Relaxed surfaces of Al2TeO6 (P42/mnm)

Miller indices refer to the conventional cell with roughly a = 4.4 Å, c = 8.7 Å. A slab's termination, or an adsorbate's site, needn't be the most stable one. Unless it was free, the lattice is the bulk crystal's, which may come from another functional.

A (110) slab (24 Al, 72 O and 12 Te atoms), relaxed in r2SCAN+rVV10 with the first 36 atoms held:
108
Lattice="6.2841 0 0 0 8.7167 0 0 0 32.4405" pbc="T T F"
O 0 0 13.434
O 0 2.894 13.414
O 0 5.823 13.414
Te 3.142 0 14.649
Al 0 1.439 14.649
O 1.907 1.465 14.649
O 4.377 1.465 14.649
Al 3.142 2.919 14.649
Te 0 4.358 14.649
O 1.927 4.358 14.649
O 4.357 4.358 14.649
Al 3.142 5.798 14.649
Al 0 7.277 14.649
O 1.907 7.252 14.649
O 4.377 7.252 14.649
O 0 0 15.864
O 0 2.894 15.884
O 0 5.823 15.884
O 3.142 0 16.576
O 3.142 2.894 16.556
O 3.142 5.823 16.556
Te 0 0 17.791
Al 3.142 1.439 17.791
O 1.235 1.465 17.791
O 5.049 1.465 17.791
Al 0 2.919 17.791
O 1.215 4.358 17.791
Te 3.142 4.358 17.791
O 5.069 4.358 17.791
Al 0 5.798 17.791
O 1.235 7.252 17.791
Al 3.142 7.277 17.791
O 5.049 7.252 17.791
O 3.142 0 19.006
O 3.142 2.894 19.026
O 3.142 5.823 19.026
O 0 0 7.122
O 0 2.914 7.058
O 0 5.802 7.058
Al 0 1.412 8.114
Al 0 7.304 8.114
O 1.955 1.487 8.235
O 4.329 1.487 8.235
Te 0 4.358 8.218
O 1.987 4.358 8.247
O 4.297 4.358 8.247
O 1.955 7.23 8.235
O 4.329 7.23 8.235
Te 3.142 0 8.46
Al 3.142 2.951 8.51
Al 3.142 5.766 8.51
O 0 2.906 9.549
O 0 5.81 9.549
O 0 0 9.574
O 3.142 0 10.317
O 3.142 2.889 10.311
O 3.142 5.827 10.311
Al 0 2.914 11.443
Al 0 5.803 11.443
Te 0 0 11.476
O 1.248 1.474 11.512
O 5.036 1.474 11.512
O 1.228 4.358 11.505
O 5.056 4.358 11.505
O 1.248 7.243 11.512
O 5.036 7.243 11.512
Al 3.142 1.448 11.568
Te 3.142 4.358 11.559
Al 3.142 7.269 11.568
O 3.142 0 12.727
O 3.142 2.893 12.767
O 3.142 5.824 12.767
O 0 0 19.713
O 0 2.893 19.674
O 0 5.824 19.674
Al 0 1.448 20.872
O 1.894 1.474 20.928
O 4.39 1.474 20.928
Te 0 4.358 20.882
O 1.914 4.358 20.936
O 4.37 4.358 20.936
O 1.894 7.243 20.928
O 4.39 7.243 20.928
Al 0 7.269 20.872
Te 3.142 0 20.965
Al 3.142 2.914 20.997
Al 3.142 5.803 20.997
O 0 0 22.124
O 0 2.889 22.129
O 0 5.827 22.129
O 3.142 0 22.867
O 3.142 2.906 22.891
O 3.142 5.81 22.891
Al 0 2.951 23.931
Al 0 5.766 23.931
Te 0 0 23.981
O 1.187 1.487 24.205
O 5.097 1.487 24.205
O 1.155 4.358 24.194
Te 3.142 4.358 24.223
O 5.129 4.358 24.194
O 1.187 7.23 24.205
O 5.097 7.23 24.205
Al 3.142 1.412 24.327
Al 3.142 7.304 24.327
O 3.142 0 25.318
O 3.142 2.914 25.383
O 3.142 5.802 25.383
